Relaxed structures from a DFT study of a 5-layer stack of WSe2 in AbA CaC BcB AbA BaB stacking; sites lettered from the bottom, anions in capitals

They can include metastable forms, forms that only their symmetry keeps from distorting, and reference structures, such as a clean host or a free molecule. Many lattices were held, and may come from another functional.

A free-standing sheet (10 Se and 5 W atoms), relaxed in r2SCAN+rVV10:
15
Lattice="2.8606 -1.6516 0 2.8606 1.6516 0 0 0 44" pbc="T T F"
Se 0 0 7.113
W 1.907 0 8.78
Se 0 0 10.448
Se 3.814 0 13.727
W 0 0 15.396
Se 3.814 0 17.063
Se 1.907 0 20.334
W 3.814 0 22.002
Se 1.907 0 23.669
Se 0 0 26.942
W 1.907 0 28.61
Se 0 0 30.278
Se 1.907 0 33.545
W 0 0 35.213
Se 1.907 0 36.88

A free-standing sheet (10 Se and 5 W atoms), relaxed in rev-vdW-DF2:
15
Lattice="2.857 -1.6495 0 2.857 1.6495 0 0 0 44" pbc="T T F"
Se 0 0 7.193
W 1.905 0 8.879
Se 0 0 10.567
Se 3.809 0 13.752
W 0 0 15.441
Se 3.809 0 17.128
Se 1.905 0 20.312
W 3.809 0 22.001
Se 1.905 0 23.689
Se 0 0 26.874
W 1.905 0 28.563
Se 0 0 30.252
Se 1.905 0 33.429
W 0 0 35.118
Se 1.905 0 36.804

A free-standing sheet (10 Se and 5 W atoms), relaxed in optB86b-vdW:
15
Lattice="2.855 -1.6483 0 2.855 1.6483 0 0 0 44" pbc="T T F"
Se 0 0 7.165
W 1.903 0 8.853
Se 0 0 10.541
Se 3.807 0 13.738
W 0 0 15.428
Se 3.807 0 17.115
Se 1.903 0 20.312
W 3.807 0 22.002
Se 1.903 0 23.69
Se 0 0 26.888
W 1.903 0 28.577
Se 0 0 30.266
Se 1.903 0 33.453
W 0 0 35.143
Se 1.903 0 36.83

A free-standing sheet (10 Se and 5 W atoms), relaxed in LDA:
15
Lattice="2.8167 -1.6262 0 2.8167 1.6262 0 0 0 44" pbc="T T F"
Se 0 0 7.473
W 1.878 0 9.144
Se 0 0 10.816
Se 3.756 0 13.896
W 0 0 15.57
Se 3.756 0 17.241
Se 1.878 0 20.329
W 3.756 0 22.002
Se 1.878 0 23.674
Se 0 0 26.763
W 1.878 0 28.437
Se 0 0 30.11
Se 1.878 0 33.176
W 0 0 34.85
Se 1.878 0 36.52
